Relaxed point defects in Zn2Sn2SbP3 (C2)

Each is one defect in a periodic cell, named by the atoms that it adds and removes. Nearby atoms may have rearranged, and its site needn't be the most stable one. Unless it was free, the lattice is the bulk crystal's, which may come from another functional.

One interstitial C atom (CP18Sb6Sn12Zn12, charge +2), loosely relaxed in r2SCAN+rVV10:
49
Lattice="3.886 -8.6753 5.1862 3.886 8.6753 5.1862 -5.1873 0 10.375" pbc="T T T"
P 1.245 -4.206 4.039
C -1.615 0.021 3.963
P 1.541 1.674 4.052
Zn 0.119 0.079 4.832
Sb 3.875 -7.426 5.236
Sb 3.926 4.391 5.354
Zn 1.844 -3.001 5.976
Zn 1.875 2.98 6.02
P 0.181 -1.411 6.571
Sn 4.557 -5.685 7.249
Sn 4.493 0.139 7.21
Sn 4.501 6.175 7.395
P 2.641 -4.169 7.843
P 2.579 1.647 7.81
P 2.258 7.628 7.835
Sn 0.539 -5.484 8.186
Sn 0.337 5.905 8.34
Sn 0.68 0.16 8.49
P -1.386 -4.165 9.144
P 5.096 -1.385 9.156
P -1.355 1.498 9.185
Zn 3.379 2.927 9.59
Zn 3.38 -2.927 9.684
Zn -3.069 -0.065 9.69
Sb 0.927 -7.447 10.148
Sb 1.269 4.267 10.322
Sb 1.281 -1.611 10.484
Zn 5.515 0.062 10.961
Zn -0.857 -2.955 11.148
Zn -0.841 2.879 11.07
P 3.874 -4.309 11.549
P 3.846 1.597 11.515
P -2.518 -1.319 11.639
Sn 1.961 -5.808 12.31
Sn 1.895 0.235 12.408
Sn 1.907 6.024 12.351
P 0.007 -4.282 12.908
P 0.032 1.789 12.98
P -0.045 7.472 12.986
Sn -1.803 0.193 13.546
Sn -2 -5.651 13.59
Sn -1.97 5.93 13.564
P 2.34 -1.346 14.367
Zn 0.743 -3.085 14.805
Zn 0.784 2.952 14.9
Sb -1.281 -1.618 15.548
Zn 2.806 -0.167 16.359
P 1.317 -4.269 16.782
P 1.259 1.551 16.793

One interstitial C atom (CP18Sb6Sn12Zn12, charge +4), loosely relaxed in r2SCAN+rVV10:
49
Lattice="3.886 -8.6753 5.1862 3.886 8.6753 5.1862 -5.1873 0 10.375" pbc="T T T"
P 1.234 1.408 3.947
P 1.165 -4.052 4.01
Zn -0.488 -0.133 4.539
Zn 1.813 2.756 5.766
Zn 1.831 -2.845 5.916
P 0.158 -1.278 6.503
Sn 4.557 6.036 7.119
Sn 4.462 -5.776 7.193
Sn 4.47 0.261 7.241
Sn -1.71 -2.635 7.456
P 2.612 -4.137 7.7
P 2.619 7.525 7.728
P 2.549 1.804 7.779
Sn 0.846 5.776 7.885
Sn 0.682 -5.561 8.367
Sn 0.74 0.228 8.488
P -1.235 1.653 9.143
P 5.047 -1.282 9.159
P -1.272 -4.237 9.315
Zn 3.408 -2.938 9.527
Zn 3.567 2.835 9.597
Zn -2.885 0.274 9.945
Sb 1.275 -7.384 10.344
Sb 1.421 -1.552 10.498
Sb 0.957 4.697 10.481
C -0.165 6.521 10.666
Zn -0.712 -2.861 11.146
Zn 5.596 0.026 11.068
Zn -0.828 2.812 11.156
P 3.941 -4.408 11.298
P -2.463 -1.337 11.55
P 3.915 1.642 11.599
Sn 1.942 -5.597 12.343
P -0.162 7.21 12.284
Sn 2.052 0.193 12.582
P 0.01 -4.088 12.989
P 0.053 1.679 13
Sn -1.895 0.153 13.541
Sn -2.163 5.936 13.46
Sn -2.035 -5.438 13.609
P 2.796 -1.81 14.36
Zn 0.779 2.992 14.787
Zn 0.786 -3.082 14.926
Sb -1.353 -7.409 15.411
Sb -1.338 4.3 15.482
Sb -1.204 -1.535 15.59
P 1.253 -4.398 16.8
P 1.12 1.815 16.831
Zn 3.056 0.675 16.859

One interstitial C atom (CP18Sb6Sn12Zn12), loosely relaxed in r2SCAN+rVV10:
49
Lattice="3.886 -8.6753 5.1862 3.886 8.6753 5.1862 -5.1873 0 10.375" pbc="T T T"
P 1.211 -4.137 3.984
P 1.217 1.476 4.013
Zn -0.483 -0.113 4.493
Sb 3.802 -7.383 5.077
Zn 1.773 2.919 5.84
Zn 1.888 -2.893 5.901
P 0.199 -1.336 6.406
Sn 4.529 5.992 7.125
Sn 4.449 -5.76 7.224
Sn 4.445 0.251 7.171
P 2.552 1.764 7.745
P 2.607 -4.141 7.78
P 2.583 7.464 7.753
Sn 0.689 -5.67 8.323
Sn 0.681 0.217 8.393
Sn 0.735 5.898 8.42
P 5.049 -1.299 9.09
P -1.337 1.572 9.122
P -1.256 -4.266 9.186
Zn 3.35 -2.898 9.65
Zn -3.099 0.056 9.553
Zn 3.466 2.855 9.644
Sb 1.264 -7.412 10.406
Sb 1.352 4.121 10.407
Sb 1.359 -1.454 10.494
Zn -0.772 -2.835 11.04
Zn 5.6 -0.052 11.058
Zn -0.816 2.814 11.08
P -2.558 -1.303 11.486
P 3.924 -4.2 11.579
P 3.921 1.523 11.558
Sn 1.943 -5.582 12.367
Sn 2.212 5.861 12.357
Sn 2.072 0.124 12.727
P 0 -4.065 12.916
P 0.016 1.667 12.94
P 0.228 7.25 12.906
Sn -1.943 0.196 13.483
Sn -1.996 -5.466 13.563
Zn 0.691 3.067 14.697
Zn 0.753 -3.085 14.901
P 2.701 -1.729 15.032
Sb -1.417 4.389 15.381
Sb -1.224 -1.533 15.506
Zn 2.786 0.518 16.341
P 1.218 -4.466 16.75
C 2.897 -1.492 16.772
P 1.049 1.885 16.768
Sn 1.748 -2.626 18.416

One interstitial C atom (CP18Sb6Sn12Zn12, charge -2), loosely relaxed in r2SCAN+rVV10:
49
Lattice="3.886 -8.6753 5.1862 3.886 8.6753 5.1862 -5.1873 0 10.375" pbc="T T T"
P 1.271 -4.188 3.943
P 1.19 1.452 4.011
Zn -0.502 -0.154 4.489
Zn 1.92 -2.89 5.82
Zn 1.76 2.869 5.852
P 0.24 -1.357 6.391
Sn 4.37 -5.809 7.217
Sn 4.497 0.215 7.199
Sn 4.529 6.014 7.175
P 2.599 -4.105 7.712
P 2.563 7.458 7.734
P 2.582 1.733 7.752
Sn 0.766 -5.687 8.382
Sn 0.697 0.193 8.383
P 5.002 -1.356 9.133
P -1.238 -4.275 9.189
P -1.302 1.559 9.163
Zn -3.02 -0.05 9.642
Zn 3.388 2.942 9.637
Zn 3.309 -2.971 9.657
Sb 1.295 4.334 10.286
Sb 1.174 -7.596 10.481
Sb 1.349 -1.449 10.507
Zn 5.572 -0.016 11.043
Zn -0.789 2.938 11.031
Zn -0.748 -2.88 11.072
P 3.924 1.622 11.522
P 3.905 -4.297 11.551
P -2.516 -1.342 11.565
Sn 1.936 -5.677 12.353
Sn 2.181 5.924 12.393
Sn 2.103 0.214 12.676
P 0.556 7.803 12.668
P -0.003 1.75 12.858
P 0.076 -4.071 12.975
Sn -2.203 5.889 13.38
Sn -1.919 -5.538 13.517
Sn 4.284 -2.504 13.51
Sn -1.919 0.256 13.472
Zn 0.721 3.052 14.677
Zn 0.787 -3.082 15.008
Sb -1.352 -7.456 15.432
Zn 2.536 0.554 15.401
Sb -1.211 -1.492 15.481
Sb -1.363 4.336 15.474
P 2.631 -1.723 15.579
P 1.113 1.788 16.724
P 1.13 -4.521 16.811
C 3.003 -1.726 17.27

One interstitial C atom (CP18Sb6Sn12Zn12, charge -4), loosely relaxed in r2SCAN+rVV10:
49
Lattice="3.886 -8.6753 5.1862 3.886 8.6753 5.1862 -5.1873 0 10.375" pbc="T T T"
P 1.24 1.507 3.892
P 1.31 -4.254 4.016
Zn -0.523 -0.017 4.474
Sb 3.791 4.284 5.065
Sb 3.736 -7.289 5.175
Zn 1.755 2.8 5.849
Zn 2.049 -2.848 5.956
P 0.101 -1.408 6.331
P -0.085 4.189 6.589
Sn 4.588 -5.507 7.167
Sn 4.397 5.925 7.26
P 2.564 1.638 7.723
Sn 4.839 0.127 7.817
P 2.527 7.528 7.769
P 3.646 -3.255 7.884
Sn 0.858 -5.147 8.057
Sn 0.64 0.177 8.238
C 5.09 -2.182 8.297
Sn 0.596 5.987 8.285
P -1.374 -4.208 9.074
P -1.462 1.296 9.14
Zn 3.399 2.859 9.588
Zn -3.294 -0.138 9.686
Sb 1.272 -7.164 10.123
Zn 3.087 -3.052 10.15
P 5.226 -2.027 10.124
Sb 1.331 4.272 10.301
Sb 1.082 -1.503 10.388
Zn 5.416 0.106 10.934
Zn -0.692 2.715 10.853
Zn -0.995 -2.939 11.02
P -2.45 4.195 11.201
P -2.703 -1.414 11.586
P 3.823 1.671 11.615
Sn 1.908 0.237 12.377
Sn 1.915 6.023 12.369
Sn 1.791 -5.794 12.452
P -0.1 7.497 12.844
P -0.037 -4.091 12.877
P -0.046 1.724 12.876
Sn -1.963 5.762 13.107
Sn -1.959 -5.61 13.386
Sn -1.95 0.172 13.473
P 2.484 -1.346 14.294
Zn 0.687 -2.887 14.768
Zn 0.753 2.953 14.77
Sb -1.168 -1.253 15.634
Zn 3.093 0.129 16.118
P 1.298 1.597 16.618

One interstitial C atom (CP18Sb6Sn12Zn12, charge -3, atomic moments summing to 0.5 μB), loosely relaxed in r2SCAN+rVV10:
49
Lattice="3.886 -8.6753 5.1862 3.886 8.6753 5.1862 -5.1873 0 10.375" pbc="T T T"
P 1.292 -4.168 3.937
P 1.197 1.452 4.005
Zn -0.495 -0.134 4.51
Sb 3.821 4.347 5.129
Zn 1.958 -2.87 5.815
Zn 1.767 2.842 5.846
P 0.28 -1.337 6.398
Sn 4.355 -5.805 7.219
Sn 4.506 0.196 7.202
Sn 4.554 6.049 7.181
P 2.571 -4.113 7.704
P 2.618 7.492 7.742
P 2.595 1.724 7.756
Sn 0.787 -5.752 8.446
Sn 0.715 0.188 8.412
P -1.232 -4.283 9.168
P 4.969 -1.368 9.165
P -1.284 1.569 9.176
Zn 3.384 2.97 9.63
Zn 3.295 -3.008 9.659
Zn -3 -0.02 9.656
Sb 1.28 4.398 10.204
Sb 1.363 -1.446 10.547
Sb 1.101 -7.767 10.602
Zn -0.797 3.015 11.01
Zn -0.732 -2.899 11.055
Zn 5.549 -0.021 11.061
P 3.896 -4.371 11.51
P -2.483 -1.345 11.546
P 3.926 1.648 11.518
Sn 1.946 -5.737 12.318
Sn 2.216 5.916 12.356
Sn 2.067 0.305 12.671
P 0.55 7.753 12.717
P -0.048 1.819 12.837
P 0.105 -4.095 12.961
Sn 4.223 -2.412 13.411
Sn -2.23 5.894 13.415
Sn -1.908 -5.535 13.502
Sn -1.921 0.266 13.452
Zn 0.717 3.074 14.678
Zn 0.831 -3.08 14.981
Zn 2.434 0.487 15.35
Sb -1.368 -7.461 15.426
Sb -1.172 -1.49 15.439
P 2.673 -1.763 15.619
P 1.105 1.786 16.714
P 1.097 -4.492 16.819
C 2.986 -1.736 17.346

One interstitial C atom (CP18Sb6Sn12Zn12, charge -1, atomic moments summing to 0.5 μB), loosely relaxed in r2SCAN+rVV10:
49
Lattice="3.886 -8.6753 5.1862 3.886 8.6753 5.1862 -5.1873 0 10.375" pbc="T T T"
P 1.273 -4.185 3.938
P 1.19 1.475 4.024
Zn -0.491 -0.132 4.506
Zn 1.936 -2.924 5.84
Zn 1.766 2.921 5.841
P 0.28 -1.348 6.391
Sn 4.375 -5.803 7.22
Sn 4.463 0.227 7.177
Sn 4.516 6.012 7.17
P 2.574 1.765 7.737
P 2.583 -4.133 7.757
P 2.546 7.469 7.759
Sn 0.726 -5.707 8.388
Sn 0.7 0.214 8.388
Sn 0.552 6.023 8.431
P 4.985 -1.323 9.122
P -1.252 -4.261 9.204
P -1.316 1.564 9.163
Zn -3.048 -0.029 9.627
Zn 3.453 2.903 9.622
Zn 3.303 -2.942 9.666
Sb 1.35 4.215 10.368
Sb 1.172 -7.604 10.515
Sb 1.338 -1.439 10.515
Zn -0.828 2.92 11.049
Zn -0.771 -2.853 11.078
Zn 5.566 -0.031 11.054
P 3.926 1.602 11.53
P 3.896 -4.245 11.581
P -2.546 -1.321 11.556
Sn 1.926 -5.656 12.369
Sn 2.247 5.908 12.366
Sn 2.055 0.251 12.67
P 0.574 7.759 12.657
P -0.035 1.758 12.884
P 0.053 -4.069 12.957
Sn -1.933 -5.545 13.498
Sn -1.938 0.247 13.49
Zn 0.7 3.065 14.696
Zn 0.789 -3.09 14.974
Sb -1.371 -7.447 15.433
Zn 2.527 0.521 15.399
Sb -1.379 4.398 15.424
P 2.697 -1.78 15.477
Sb -1.203 -1.516 15.478
P 1.1 1.776 16.704
P 1.128 -4.495 16.805
C 3.052 -1.724 17.183
Sn 1.667 -2.71 18.513

One interstitial C atom (CP18Sb6Sn12Zn12, charge +1, atomic moments summing to 0.5 μB), relaxed in r2SCAN+rVV10:
49
Lattice="3.886 -8.6753 5.1862 3.886 8.6753 5.1862 -5.1873 0 10.375" pbc="T T T"
C -1.63 0.028 3.931
P 1.232 -4.215 4.022
P 1.527 1.664 4.047
Zn 0.086 0.075 4.823
Sb 3.87 -7.381 5.212
Sb 3.923 4.397 5.356
Zn 1.829 -2.988 5.953
Zn 1.876 2.966 6.007
P 0.164 -1.407 6.576
Sn 4.483 0.13 7.205
Sn 4.544 -5.662 7.257
Sn 4.475 6.187 7.398
P 2.618 -4.15 7.831
P 2.583 1.651 7.81
P 2.245 7.638 7.787
Sn 0.554 -5.507 8.245
Sn 0.444 5.904 8.326
Sn 0.687 0.164 8.493
P -1.394 -4.169 9.152
P 5.093 -1.385 9.155
P -1.348 1.501 9.182
Zn 3.37 2.92 9.615
Zn 3.38 -2.937 9.69
Zn -3.072 -0.046 9.698
Sb 0.913 -7.468 10.17
Sb 1.263 4.256 10.348
Sb 1.29 -1.595 10.491
Zn 5.545 0.069 10.954
Zn -0.853 -2.941 11.135
Zn -0.834 2.883 11.08
P 3.854 1.597 11.534
P 3.884 -4.324 11.553
P -2.53 -1.318 11.641
Sn 1.962 -5.81 12.291
Sn 1.925 0.219 12.444
Sn 1.9 6.02 12.364
P 0.012 -4.269 12.894
P 0.036 1.771 12.987
P -0.051 7.469 13.002
Sn -1.808 0.191 13.55
Sn -1.997 -5.626 13.561
Sn -1.975 5.929 13.561
P 2.392 -1.399 14.368
Zn 0.748 -3.067 14.799
Zn 0.776 2.947 14.904
Sb -1.296 -1.621 15.545
Zn 2.813 -0.174 16.357
P 1.311 -4.273 16.783
P 1.247 1.538 16.793

One interstitial C atom (CP18Sb6Sn12Zn12, charge +3, atomic moments summing to 0.6 μB), loosely relaxed in r2SCAN+rVV10:
49
Lattice="3.886 -8.6753 5.1862 3.886 8.6753 5.1862 -5.1873 0 10.375" pbc="T T T"
P 1.243 1.395 3.942
P 1.162 -4.057 4.017
Zn -0.497 -0.127 4.54
Zn 1.805 2.754 5.768
Zn 1.847 -2.838 5.915
P 0.176 -1.267 6.504
Sn 4.549 6.043 7.129
Sn 4.482 -5.772 7.192
Sn 4.481 0.257 7.253
Sn -1.711 -2.617 7.431
P 2.62 -4.14 7.7
P 2.61 7.526 7.724
P 2.556 1.802 7.786
Sn 0.849 5.768 7.898
Sn 0.687 -5.56 8.363
Sn 0.744 0.233 8.488
P -1.237 1.645 9.142
P 5.059 -1.305 9.157
P -1.271 -4.235 9.291
Zn 3.393 -2.929 9.533
Zn 3.55 2.844 9.611
Zn -2.889 0.264 9.94
Sb 1.271 -7.381 10.349
Sb 1.412 -1.54 10.502
Sb 0.945 4.7 10.484
C -0.17 6.55 10.657
Zn -0.716 -2.864 11.125
Zn 5.596 0.03 11.055
Zn -0.81 2.819 11.153
P 3.929 -4.41 11.302
P -2.468 -1.347 11.557
P 3.906 1.637 11.6
Sn 1.932 -5.593 12.349
P -0.195 7.209 12.289
Sn 2.065 0.173 12.603
P -0.005 -4.084 12.982
P 0.061 1.672 12.993
Sn -1.881 0.155 13.54
Sn -2.122 5.936 13.468
Sn -2.034 -5.437 13.604
P 2.773 -1.834 14.351
Zn 0.778 2.997 14.783
Zn 0.786 -3.076 14.919
Sb -1.353 -7.404 15.412
Sb -1.342 4.283 15.503
Sb -1.195 -1.525 15.594
P 1.261 -4.393 16.799
P 1.119 1.816 16.829
Zn 3.052 0.663 16.856
